Relaxed structures: Fm-3m Au(111) on Immm RbO(011)

8 cells of Au(111) on 3 of RbO(011), with [1-21] along [11-1]; the film is strained by +0.2% and −2.6% in the plane and +1.6% along its normal. The learned potential PET-MAD placed the film on the substrate, for up to three pairs of terminations. DFT then relaxed up to 6 Å on each side of the interface, with the rest of the substrate held and the rest of the film rigid, and the same atoms of each slab alone.

The interface (40 Au, 24 O and 24 Rb atoms), relaxed in r2SCAN+rVV10:
88
Lattice="2.07 4.6033 0 -10.3501 4.6033 0 0 0 43.2" pbc="T T F"
Rb -0.013 1.628 7.026
Rb -6.223 6.231 7.026
Rb -2.083 6.231 7.026
O -8.296 4.455 7.581
O -4.156 4.455 7.581
O -0.016 4.455 7.581
O -8.297 5.443 8.729
O -4.157 5.443 8.729
O -0.017 5.443 8.729
Rb -6.222 3.648 9.271
Rb -2.082 3.648 9.271
Rb -8.292 8.251 9.271
Rb -8.28 5.509 11.593
Rb -4.14 5.509 11.593
Rb 0 5.509 11.593
O -6.21 3.704 12.129
O -2.07 3.704 12.129
O -8.28 8.307 12.129
O 0 0.08 13.285
O -6.21 4.683 13.285
O -2.07 4.683 13.285
Rb -4.14 2.878 13.822
Rb 0 2.878 13.822
Rb -6.21 7.481 13.822
Rb 0 0.149 16.133
Rb -6.21 4.752 16.133
Rb -2.07 4.752 16.133
O -4.14 2.947 16.67
O 0 2.947 16.67
O -6.21 7.55 16.67
O -8.28 3.926 17.826
O -4.14 3.926 17.826
O 0 3.927 17.826
Rb -2.068 2.124 18.382
Rb -8.278 6.727 18.382
Rb -4.138 6.727 18.38
Rb -8.252 4 20.721
Rb -4.107 4.005 20.724
Rb 0.033 4.003 20.728
O -2.037 2.16 21.238
O -8.248 6.758 21.238
O -4.106 6.763 21.234
O -6.179 3.175 22.28
O -2.036 3.172 22.286
O -8.245 7.771 22.285
Rb 0.039 1.398 23.15
Rb -6.17 5.997 23.151
Rb -2.041 6.019 23.155
Au 1.217 3.688 26.333
Au -1.122 1.96 26.388
Au -3.7 3.123 26.357
Au -6.285 4.255 26.356
Au -1.365 4.83 26.386
Au -8.863 5.418 26.372
Au -3.961 5.988 26.357
Au -6.548 7.154 26.393
Au 0.524 2.162 28.808
Au -2.07 3.308 28.819
Au -4.653 4.462 28.809
Au 0.265 5.032 28.814
Au -7.238 5.61 28.814
Au -2.325 6.189 28.808
Au -4.91 7.338 28.814
Au -7.503 8.492 28.814
Au -0.166 0.642 31.195
Au -2.754 1.793 31.195
Au -5.341 2.944 31.195
Au -0.425 3.519 31.195
Au -7.929 4.095 31.195
Au -3.012 4.67 31.195
Au -5.6 5.821 31.195
Au -8.187 6.972 31.195
Au -1.114 1.992 33.609
Au -3.701 3.143 33.609
Au 1.215 3.718 33.609
Au -6.289 4.294 33.609
Au -1.373 4.869 33.609
Au -8.877 5.445 33.609
Au -3.96 6.02 33.609
Au -6.548 7.171 33.609
Au 0.525 2.184 36.086
Au -2.062 3.335 36.086
Au -4.65 4.486 36.086
Au 0.266 5.061 36.086
Au -7.237 5.637 36.086
Au -2.321 6.212 36.086
Au -4.909 7.363 36.086
Au -7.496 8.514 36.086

The slab of Immm RbO(011) alone (24 O and 24 Rb atoms), relaxed in r2SCAN+rVV10:
48
Lattice="2.07 4.6033 0 -10.3501 4.6033 0 0 0 30.24" pbc="T T F"
Rb -0.013 1.628 7.162
Rb -6.223 6.231 7.162
Rb -2.083 6.231 7.162
O -8.296 4.455 7.717
O -4.156 4.455 7.717
O -0.016 4.455 7.717
O -8.297 5.443 8.865
O -4.157 5.443 8.865
O -0.017 5.443 8.865
Rb -6.222 3.648 9.407
Rb -2.082 3.648 9.407
Rb -8.292 8.251 9.407
Rb -8.28 5.509 11.729
Rb -4.14 5.509 11.729
Rb 0 5.509 11.729
O -6.21 3.704 12.265
O -2.07 3.704 12.265
O -8.28 8.307 12.265
O 0 0.08 13.421
O -6.21 4.683 13.421
O -2.07 4.683 13.421
Rb -4.14 2.878 13.958
Rb 0 2.878 13.958
Rb -6.21 7.481 13.958
Rb 0 0.149 16.269
Rb -6.21 4.752 16.269
Rb -2.07 4.752 16.269
O -4.14 2.947 16.806
O 0 2.947 16.806
O -6.21 7.55 16.806
O -8.28 3.926 17.962
O -4.14 3.926 17.962
O 0 3.927 17.962
Rb -2.067 2.127 18.5
Rb -8.277 6.731 18.499
Rb -4.137 6.731 18.499
Rb -8.237 3.993 20.809
Rb -4.094 3.995 20.809
Rb 0.043 3.992 20.81
O -2.025 2.164 21.392
O -8.235 6.767 21.392
O -4.093 6.769 21.39
O -6.163 3.21 22.48
O -2.024 3.207 22.482
O -8.234 7.81 22.481
Rb 0.046 1.414 23.066
Rb -6.162 6.019 23.064
Rb -2.024 6.02 23.066

The strained slab of Fm-3m Au(111) alone (40 Au atoms), relaxed in r2SCAN+rVV10:
40
Lattice="2.07 4.6033 0 -10.3501 4.6033 0 0 0 23.04" pbc="T T F"
Au -1.103 1.966 6.719
Au -3.69 3.117 6.719
Au 1.226 3.693 6.719
Au -6.277 4.268 6.718
Au -1.361 4.843 6.719
Au -8.864 5.42 6.719
Au -3.949 5.994 6.718
Au -6.536 7.146 6.719
Au 0.542 2.17 9.145
Au -2.046 3.321 9.144
Au -4.633 4.473 9.144
Au 0.283 5.047 9.144
Au -7.221 5.624 9.144
Au -2.305 6.199 9.144
Au -4.892 7.35 9.144
Au -7.48 8.5 9.144
Au -0.141 0.644 11.522
Au -2.728 1.795 11.522
Au -5.316 2.946 11.522
Au -0.4 3.522 11.522
Au -7.904 4.097 11.522
Au -2.987 4.672 11.522
Au -5.575 5.823 11.522
Au -8.162 6.974 11.522
Au -1.089 1.994 13.936
Au -3.676 3.145 13.936
Au 1.24 3.721 13.936
Au -6.264 4.296 13.936
Au -1.348 4.872 13.936
Au -8.851 5.447 13.936
Au -3.935 6.022 13.936
Au -6.523 7.173 13.936
Au 0.55 2.187 16.413
Au -2.037 3.337 16.413
Au -4.625 4.488 16.413
Au 0.292 5.064 16.413
Au -7.212 5.639 16.413
Au -2.296 6.215 16.413
Au -4.883 7.365 16.413
Au -7.471 8.516 16.413
